Relaxed structures from a DFT study of one Fe atom on free-standing monolayer 1H-NbS2 with one S vacancy in the upper face

They can include metastable forms and reference structures, such as a clean host or a free molecule. Learned potentials proposed many of the starting structures, and made any amorphous part.

A slab (FeNb16S31, net moment 1 μB), relaxed in rev-vdW-DF2:
48
Lattice="13.3287 0 0 -6.6643 11.543 0 0 0 17" pbc="T T F"
S -1.627 2.941 6.803
S 1.7 2.891 6.841
S -4.914 8.631 6.801
S 4.954 8.616 6.833
S -3.298 11.54 6.837
S 3.298 11.496 6.83
S 0.036 0.004 6.886
S 6.676 0 6.941
S 5.016 2.879 6.91
S 8.329 2.875 6.895
S -3.303 5.768 6.911
S 0.036 5.774 6.869
S 3.355 5.753 6.937
S 6.668 5.751 6.886
S 1.687 8.643 6.891
S -1.626 8.653 6.878
Nb 11.599 0.978 8.273
Nb 6.662 9.529 8.262
Nb 1.749 0.99 8.361
Nb 0.034 3.841 8.415
Nb 10.024 3.793 8.432
Nb 8.32 6.737 8.428
Nb -3.306 9.621 8.409
Nb 3.329 9.599 8.449
Nb 4.978 0.972 8.478
Nb 8.382 0.966 8.467
Nb 3.343 3.803 8.483
Nb 6.67 3.84 8.473
Nb -1.578 6.743 8.456
Nb 1.666 6.739 8.473
Nb 5.044 6.725 8.467
Nb 0.037 9.58 8.472
S -5.021 8.724 9.944
S 6.682 0.004 10.007
S -1.598 2.804 9.955
S 1.634 2.808 10.004
S 5.017 2.877 10.049
S 8.356 2.887 10.022
S 0.019 5.726 10.035
S -3.313 5.763 9.97
S 3.36 5.758 10.016
S 6.696 5.767 10.029
S -1.681 8.666 10.02
S 1.716 8.661 10.047
S -3.399 11.523 10
S 10.065 -0.001 10.066
S 5.052 8.684 10.059
Fe 5.608 10.91 10.199

A slab (FeNb16S31, net moment 1 μB), relaxed in rev-vdW-DF2:
48
Lattice="13.3287 0 0 -6.6643 11.543 0 0 0 17" pbc="T T F"
S -1.69 2.983 6.828
S 1.648 2.982 6.829
S 4.946 8.621 6.799
S 8.339 8.623 6.795
S -3.309 11.515 6.798
S 3.262 11.517 6.8
S 6.641 0.014 6.907
S 4.982 2.919 6.876
S 8.297 2.92 6.876
S -0.02 5.785 6.884
S 3.315 5.786 6.924
S 6.641 5.768 6.876
S 9.969 5.786 6.923
S -1.684 8.66 6.864
S 1.641 8.661 6.863
S 6.64 11.529 7.018
Nb 1.739 1.074 8.284
Nb 11.546 1.077 8.286
Nb 6.647 9.476 8.299
Nb 4.944 1.011 8.428
Nb 8.347 1.012 8.428
Nb -3.367 9.629 8.396
Nb -0.017 9.579 8.447
Nb 3.326 9.627 8.397
Nb 3.328 3.842 8.461
Nb 9.96 3.838 8.457
Nb -0.02 3.895 8.45
Nb 6.638 3.873 8.459
Nb 8.262 6.75 8.451
Nb -1.66 6.756 8.46
Nb 1.622 6.758 8.46
Nb 5.021 6.752 8.455
S 3.228 0.006 9.952
S 6.643 0.017 9.963
S 10.056 0.007 9.953
S 4.984 2.893 10.024
S 8.299 2.895 10.021
S -0.021 5.769 10.038
S 3.32 5.793 10
S 6.643 5.784 10.037
S 9.963 5.791 9.994
S -1.723 8.699 10.009
S 1.68 8.7 10.012
S 5.01 8.739 9.973
S 8.277 8.735 9.971
S 1.638 2.886 10.074
S 11.647 2.888 10.073
Fe -0.022 1.32 10.205

A slab (FeNb16S31, net moment 1 μB), relaxed in rev-vdW-DF2:
48
Lattice="13.3287 0 0 -6.6643 11.543 0 0 0 17" pbc="T T F"
S -1.667 2.977 6.826
S 1.663 2.976 6.829
S -4.979 8.631 6.807
S 4.974 8.629 6.811
S -3.291 11.509 6.798
S 3.282 11.511 6.798
S 6.661 0.009 6.908
S 5 2.916 6.878
S 8.317 2.917 6.878
S 0 5.785 6.883
S 3.337 5.784 6.928
S 6.661 5.771 6.883
S 9.987 5.785 6.926
S -1.665 8.654 6.866
S 1.66 8.655 6.865
S 6.658 11.53 6.968
Nb 1.745 1.059 8.277
Nb 11.577 1.063 8.276
Nb 6.668 9.501 8.318
Nb 4.963 1.004 8.427
Nb 8.368 1.006 8.427
Nb -0.001 3.892 8.448
Nb -3.345 9.624 8.4
Nb 0.003 9.572 8.448
Nb 3.344 9.623 8.4
Nb 3.345 3.837 8.461
Nb 9.983 3.833 8.456
Nb 6.657 3.871 8.461
Nb -1.638 6.75 8.462
Nb 1.64 6.753 8.463
Nb 5.038 6.755 8.462
Nb 8.284 6.753 8.457
S 3.244 0.005 9.949
S 10.079 0.005 9.949
S 6.663 0.014 9.963
S 5.002 2.889 10.023
S 8.319 2.891 10.02
S -0.001 5.761 10.04
S 3.34 5.787 10.002
S 6.663 5.781 10.041
S 9.982 5.784 9.997
S -5.033 8.736 9.98
S -1.703 8.693 10.012
S 1.699 8.695 10.015
S 5.03 8.74 9.98
S -1.661 2.876 10.067
S 1.655 2.874 10.068
Fe -0.003 1.301 10.202

A slab (FeNb16S31, net moment 1 μB), relaxed in rev-vdW-DF2:
48
Lattice="13.3287 0 0 -6.6643 11.543 0 0 0 17" pbc="T T F"
Fe -5.138 10.662 6.696
S 3.483 0.053 6.899
S 8.359 8.5 6.898
S 1.692 2.949 7.041
S -1.64 8.642 7.048
S 4.956 8.603 7.041
S 6.693 0.019 7.128
S 9.94 0.023 7.101
S 5.026 2.92 7.111
S 8.311 2.897 7.1
S 11.614 2.923 7.101
S 6.648 5.731 7.111
S 9.994 5.737 7.128
S -0.006 5.758 7.112
S 1.674 8.669 7.112
S 3.336 5.769 7.155
S 13.23 0.057 7.745
Nb 1.932 1.066 8.559
Nb 6.707 9.336 8.558
Nb -3.289 9.594 8.567
Nb 5.021 1.005 8.665
Nb 8.327 1.03 8.704
Nb 11.402 1.113 8.726
Nb 0.002 3.832 8.659
Nb 3.352 3.812 8.691
Nb 6.678 3.841 8.701
Nb 9.935 3.817 8.704
Nb 1.641 6.748 8.678
Nb 5.039 6.734 8.691
Nb 8.305 6.692 8.664
Nb -1.682 6.759 8.664
Nb -0.031 9.62 8.664
Nb 3.346 9.625 8.659
S 6.654 0.001 10.229
S 1.622 2.842 10.221
S -3.338 5.78 10.229
S -0.017 5.758 10.226
S 3.324 5.776 10.227
S -4.974 8.667 10.172
S -1.7 8.677 10.216
S 1.669 8.679 10.226
S 5.014 8.717 10.221
S -3.328 11.517 10.172
S -1.662 2.926 10.291
S 5.003 2.878 10.264
S 8.31 2.898 10.304
S 6.674 5.772 10.264
S 3.3 11.519 10.29

A slab (FeNb16S31, net moment 1 μB), relaxed in rev-vdW-DF2:
48
Lattice="13.3287 0 0 -6.6643 11.543 0 0 0 17" pbc="T T F"
Fe 1.55 0.894 6.459
S 9.951 0.001 7.326
S 11.641 2.916 7.319
S 1.67 2.961 7.302
S 4.976 8.622 7.324
S 8.345 8.627 7.319
S -3.265 11.508 7.304
S 6.664 0.015 7.403
S 5.004 2.894 7.364
S 8.313 2.901 7.364
S -0.012 5.771 7.373
S 3.343 5.767 7.405
S 6.663 5.758 7.363
S 9.979 5.766 7.404
S -1.672 8.649 7.37
S 1.671 8.663 7.372
S 6.634 11.527 7.78
Nb 4.974 1 8.949
Nb 8.352 1.01 8.943
Nb 11.464 1.078 8.904
Nb 9.981 3.809 8.944
Nb -0.025 3.851 8.927
Nb 6.654 3.851 8.937
Nb -1.659 6.737 8.943
Nb 1.653 6.737 8.945
Nb 5.044 6.736 8.945
Nb 8.286 6.741 8.944
Nb 6.665 9.391 8.904
Nb -3.337 9.593 8.929
Nb -0.005 9.604 8.943
Nb 3.348 9.628 8.921
Nb 1.877 1.081 9.01
Nb 3.347 3.808 8.951
S 6.665 0.006 10.483
S -1.651 2.874 10.523
S 1.627 2.909 10.541
S 5.002 2.892 10.521
S 8.314 2.899 10.517
S -0.008 5.755 10.506
S 3.335 5.772 10.484
S 6.663 5.758 10.519
S 9.982 5.768 10.481
S -5.003 8.68 10.525
S -1.681 8.662 10.509
S 1.682 8.671 10.5
S 4.995 8.677 10.517
S -3.326 11.501 10.54
S 3.342 11.534 10.513

A slab (FeNb16S31, net moment 1 μB), relaxed in rev-vdW-DF2:
48
Lattice="13.3287 0 0 -6.6643 11.543 0 0 0 17" pbc="T T F"
Fe -0.005 1.76 6.695
S 1.779 2.995 6.899
S 11.542 2.994 6.903
S 0 5.806 7.046
S -3.273 11.539 7.037
S 3.267 11.541 7.04
S 5.039 2.897 7.116
S 8.284 2.896 7.115
S 3.358 5.797 7.126
S 6.661 5.762 7.095
S 9.967 5.797 7.125
S 4.99 8.603 7.095
S 8.336 8.603 7.096
S -1.683 8.666 7.108
S 1.681 8.667 7.107
S 6.663 0.01 7.152
S 6.661 11.43 7.747
Nb 1.888 1.143 8.562
Nb 11.436 1.14 8.569
Nb -0.004 3.903 8.566
Nb 4.971 0.992 8.688
Nb 8.351 0.992 8.69
Nb 3.377 3.854 8.662
Nb 6.663 3.891 8.698
Nb 9.945 3.856 8.661
Nb -1.645 6.714 8.663
Nb 1.647 6.718 8.664
Nb 5.046 6.704 8.702
Nb 8.277 6.702 8.701
Nb 6.665 9.321 8.724
Nb -3.341 9.629 8.659
Nb 0 9.59 8.675
Nb 3.344 9.632 8.657
S -1.651 2.91 10.173
S 1.643 2.907 10.174
S -0.001 5.735 10.216
S -3.329 5.77 10.227
S 3.324 5.77 10.228
S -1.687 8.656 10.226
S 1.685 8.659 10.227
S -3.396 11.53 10.223
S -0.003 11.541 10.225
S 3.39 11.528 10.226
S 4.992 2.897 10.253
S 8.332 2.897 10.254
S 6.662 5.759 10.305
S -4.963 8.647 10.291
S 4.96 8.648 10.291

A slab (FeNb16S31), relaxed in rev-vdW-DF2:
48
Lattice="13.3287 0 0 -6.6643 11.543 0 0 0 17" pbc="T T F"
S -1.7 3.07 6.763
S 1.693 3.073 6.756
S -3.238 11.421 6.794
S 3.231 11.426 6.796
S 5.03 2.929 6.921
S 8.296 2.929 6.92
S -0.002 5.808 6.937
S -0.001 11.516 6.927
S 3.375 5.816 7.008
S 6.662 5.786 7.007
S 9.948 5.813 7.009
S -1.689 8.634 6.96
S 1.684 8.636 6.959
S 5.036 8.634 7.047
S 8.287 8.632 7.05
S 6.661 11.484 7.885
Nb 1.992 1.211 8.16
Nb 11.333 1.21 8.169
Nb 5.004 0.995 8.449
Nb 8.315 0.995 8.45
Nb 3.379 3.845 8.495
Nb 9.943 3.847 8.497
Nb -0.004 3.891 8.453
Nb 6.665 3.853 8.541
Nb -1.653 6.718 8.542
Nb 1.652 6.722 8.54
Nb -3.312 9.601 8.53
Nb -0.002 9.577 8.5
Nb 3.316 9.604 8.527
Nb 5.036 6.706 8.619
Nb 8.286 6.705 8.621
Nb 6.664 9.292 8.776
Fe 0.002 1.239 9.814
S 3.266 0.041 9.978
S 6.664 0.001 10.015
S 10.052 0.04 9.98
S -1.617 2.815 10.065
S 1.614 2.817 10.061
S 4.99 2.858 10.07
S 8.333 2.858 10.073
S -0.001 5.713 10.085
S 3.306 5.729 10.102
S 10.02 5.728 10.104
S -1.666 8.663 10.094
S 1.663 8.665 10.093
S 6.661 5.714 10.18
S -4.906 8.643 10.244
S 4.901 8.643 10.243

A slab (FeNb16S31, net moment 3 μB), relaxed in rev-vdW-DF2:
48
Lattice="13.3287 0 0 -6.6643 11.543 0 0 0 17" pbc="T T F"
S -3.197 11.46 6.792
S 3.188 11.467 6.795
S 6.662 0.002 6.934
S -0.003 6.004 6.883
S 4.967 8.59 6.906
S 8.364 8.581 6.895
S -1.661 8.691 6.928
S 1.655 8.695 6.928
S -1.558 2.885 6.977
S 1.558 2.887 6.977
S 4.984 2.901 6.951
S 8.339 2.905 6.951
S 3.314 5.744 6.985
S 6.663 5.744 6.95
S 10.01 5.741 6.981
S 6.659 11.54 7.584
Nb 2.129 0.891 8.447
Nb 11.197 0.894 8.451
Nb 5.052 0.988 8.506
Nb 8.271 0.992 8.505
Fe 0 2.06 8.476
Nb 3.316 3.812 8.537
Nb 6.653 3.849 8.523
Nb 10.005 3.809 8.533
Nb -0.004 4.363 8.545
Nb 5.027 6.697 8.529
Nb 8.3 6.703 8.529
Nb -1.735 6.84 8.538
Nb 1.728 6.846 8.538
Nb 6.678 9.329 8.459
Nb -3.326 9.576 8.495
Nb -0.009 9.639 8.523
Nb 3.323 9.577 8.494
S -1.517 2.776 10.027
S 1.513 2.774 10.029
S 6.663 0.014 10.09
S 4.987 2.881 10.089
S 8.339 2.884 10.086
S 3.322 5.747 10.085
S 6.664 5.748 10.107
S 10.002 5.741 10.086
S 8.337 8.644 10.094
S -1.68 8.721 10.113
S 1.676 8.726 10.112
S 4.995 8.656 10.082
S -0.003 6.007 10.208
S -3.262 11.485 10.168
S 3.255 11.489 10.168

A slab (FeNb16S31, net moment 3 μB), relaxed in rev-vdW-DF2:
48
Lattice="13.3287 0 0 -6.6643 11.543 0 0 0 17" pbc="T T F"
S -0.003 6.007 6.793
S -3.262 11.485 6.832
S 3.254 11.488 6.831
S 6.663 0.014 6.91
S 4.987 2.881 6.911
S 8.338 2.885 6.913
S 3.322 5.747 6.915
S 6.664 5.749 6.894
S 10.002 5.742 6.914
S 8.336 8.645 6.907
S -1.68 8.721 6.887
S 1.676 8.725 6.888
S 4.995 8.656 6.919
S -1.517 2.776 6.972
S 1.512 2.774 6.971
Nb 11.197 0.894 8.547
Nb 5.053 0.988 8.493
Nb 8.27 0.992 8.494
Fe 0 2.06 8.524
Nb 3.315 3.812 8.463
Nb 6.653 3.849 8.477
Nb 10.006 3.809 8.466
Nb -0.004 4.363 8.455
Nb 5.026 6.697 8.472
Nb 8.3 6.703 8.472
Nb -1.736 6.84 8.463
Nb 1.728 6.846 8.462
Nb 6.677 9.328 8.544
Nb -3.326 9.576 8.505
Nb -0.009 9.639 8.477
Nb 3.323 9.577 8.505
Nb 2.129 0.891 8.552
S 6.659 11.54 9.416
S -1.558 2.885 10.022
S 1.558 2.887 10.023
S 4.984 2.901 10.049
S 8.34 2.904 10.048
S 3.313 5.743 10.015
S 6.663 5.744 10.05
S 10.01 5.74 10.019
S 6.662 0.002 10.066
S -0.003 6.004 10.118
S 4.965 8.59 10.096
S 8.365 8.58 10.107
S -1.66 8.691 10.072
S 1.655 8.695 10.072
S -3.197 11.46 10.207
S 3.189 11.467 10.204

A slab (FeNb16S31), relaxed in rev-vdW-DF2:
48
Lattice="13.3287 0 0 -6.6643 11.543 0 0 0 17" pbc="T T F"
S 1.606 3.034 6.797
S -4.855 8.536 6.756
S 4.839 8.635 6.796
S -3.157 11.48 6.757
S 5.05 2.897 6.922
S 6.68 5.721 6.922
S 3.307 5.786 6.929
S -1.638 8.641 6.93
S 6.723 0.024 7.008
S 8.337 2.881 6.998
S 10.005 5.708 7.007
S -0.036 5.768 6.963
S 1.651 8.691 6.963
S 9.989 0.051 7.057
S 11.615 2.867 7.057
S 13.272 0.033 7.891
Nb 2.044 1.121 8.16
Nb 6.716 9.211 8.158
Nb -3.293 9.597 8.449
Nb 5.017 1.01 8.497
Nb 3.363 3.838 8.451
Nb 6.671 3.844 8.544
Nb -0.005 3.87 8.531
Nb 5.022 6.711 8.451
Nb 8.298 6.692 8.497
Nb -1.683 6.76 8.538
Nb 1.628 6.755 8.5
Nb -0.031 9.62 8.538
Nb 3.31 9.612 8.531
Nb 8.314 1.026 8.621
Nb 9.933 3.83 8.621
Nb 11.372 1.129 8.784
Fe -5.594 10.924 9.81
S 1.666 2.813 9.98
S 3.328 5.774 10.015
S 5.062 8.695 9.979
S 6.612 0.003 10.104
S 4.969 2.898 10.074
S -0.004 5.776 10.09
S 6.639 5.791 10.074
S 9.967 5.816 10.104
S -5.039 8.737 10.057
S -1.722 8.689 10.086
S 1.661 8.659 10.09
S -3.423 11.538 10.059
S 8.275 2.918 10.192
S -1.641 2.985 10.244
S 3.259 11.472 10.244

A slab (FeNb16S31, net moment 1 μB), relaxed in rev-vdW-DF2:
48
Lattice="13.3287 0 0 -6.6643 11.543 0 0 0 17" pbc="T T F"
S -1.661 2.953 6.83
S 1.663 2.957 6.833
S 4.994 8.639 6.841
S 8.333 8.642 6.837
S -3.285 11.496 6.801
S 3.286 11.495 6.803
S 5.001 2.906 6.888
S 8.322 2.906 6.896
S 0.006 5.774 6.891
S 3.343 5.774 6.939
S 6.662 5.773 6.911
S 9.985 5.775 6.942
S -1.66 8.639 6.878
S 1.665 8.638 6.87
S 0 11.533 6.912
S 6.661 11.524 6.888
Nb 1.726 1.022 8.264
Nb 11.599 1.023 8.273
Nb 4.972 0.982 8.429
Nb 8.374 0.977 8.432
Nb -0.002 3.873 8.449
Nb 6.666 9.547 8.362
Nb -3.338 9.609 8.41
Nb 3.339 9.607 8.416
Nb 3.344 3.825 8.468
Nb 10.001 3.814 8.467
Nb 6.657 3.86 8.474
Nb -1.631 6.734 8.473
Nb 1.644 6.744 8.474
Nb 5.026 6.762 8.484
Nb 8.294 6.761 8.479
Nb 0.018 9.551 8.457
S 3.246 -0.001 9.946
S 6.664 0.001 9.971
S 5 2.874 10.03
S 8.325 2.876 10.023
S 0.004 5.739 10.047
S 3.341 5.767 10.017
S 6.664 5.773 10.05
S 9.985 5.768 10.008
S -5.031 8.739 10.001
S -1.698 8.679 10.021
S 1.699 8.677 10.035
S 5.032 8.738 10.005
S 3.42 11.539 9.955
S 1.651 2.839 10.06
S 11.681 2.84 10.066
Fe 0.003 1.242 10.199

A slab (FeNb16S31, net moment 1 μB), relaxed in rev-vdW-DF2:
48
Lattice="13.3287 0 0 -6.6643 11.543 0 0 0 17" pbc="T T F"
S -1.646 2.939 6.801
S 1.704 2.931 6.798
S -4.931 8.629 6.798
S 4.936 8.603 6.829
S -3.265 11.532 6.794
S 3.271 11.496 6.831
S 5.021 2.887 6.876
S 8.316 2.877 6.878
S 6.66 5.747 6.874
S -3.325 5.764 6.907
S 0.016 5.772 6.862
S 3.342 5.759 6.923
S 1.675 8.648 6.883
S -1.646 8.651 6.864
S 0.007 11.54 6.925
S 0.033 0.009 7.024
Nb 1.816 1.032 8.298
Nb 11.537 0.988 8.292
Nb 6.635 9.478 8.282
Nb 0.023 3.829 8.397
Nb 9.994 3.788 8.428
Nb -1.608 6.747 8.446
Nb 8.291 6.734 8.427
Nb -3.327 9.627 8.395
Nb 3.312 9.593 8.449
Nb 4.981 0.994 8.452
Nb 8.354 0.978 8.459
Nb 3.361 3.8 8.455
Nb 6.662 3.838 8.46
Nb 1.654 6.739 8.46
Nb 5.034 6.715 8.459
Nb 0.016 9.583 8.46
S -5.024 8.724 9.95
S 6.663 0 9.995
S -1.61 2.814 9.954
S 1.635 2.816 9.973
S 5.009 2.878 10.038
S 8.339 2.889 10.022
S 0.001 5.72 10.012
S -3.326 5.762 9.963
S 3.34 5.752 10
S 6.683 5.761 10.025
S -1.7 8.666 10.008
S 1.69 8.656 10.037
S -3.395 11.53 9.971
S 5.015 8.658 10.071
S 3.356 11.534 10.076
Fe 5.546 10.877 10.206

A slab (FeNb16S31, net moment 2 μB), relaxed in rev-vdW-DF2:
48
Lattice="13.3287 0 0 -6.6643 11.543 0 0 0 17" pbc="T T F"
S -6.268 11.34 6.662
S -1.668 3.226 6.844
S 3.059 11.412 6.845
S 6.624 0.031 7.126
S 1.726 2.862 7.126
S 8.327 2.914 7.14
S -3.357 5.829 7.126
S 5.072 8.657 7.126
S 3.396 0.038 7.157
S 5.009 2.894 7.22
S 0.052 5.819 7.156
S 3.39 5.764 7.154
S 6.685 5.796 7.22
S -4.976 8.622 7.157
S 1.673 8.627 7.156
S -1.627 8.66 7.167
Nb 11.781 0.919 7.333
Nb 1.596 0.895 8.627
Nb 0.012 3.814 8.638
Nb 3.389 9.664 8.638
Nb 6.711 9.752 8.628
Nb 8.328 0.963 8.656
Nb 10.018 3.888 8.656
Nb -1.678 6.705 8.707
Nb 1.739 6.718 8.727
Nb -3.328 9.642 8.679
Nb 0.041 9.683 8.707
Nb 5.061 0.956 8.771
Nb 3.347 3.889 8.759
Nb 6.686 3.861 8.776
Nb 4.992 6.739 8.759
Nb 8.389 6.721 8.771
Fe 11.979 0.804 9.411
S 3.231 0.043 10.236
S 10.073 0.01 10.165
S 1.626 2.802 10.219
S -1.614 2.852 10.165
S 8.428 2.855 10.245
S 0.031 5.747 10.239
S -1.647 8.673 10.241
S 1.725 8.681 10.24
S 5.074 8.772 10.218
S 8.265 8.762 10.237
S 6.722 0.021 10.313
S 5.005 2.893 10.318
S -3.299 5.75 10.313
S 3.357 5.784 10.338
S 6.684 5.801 10.318
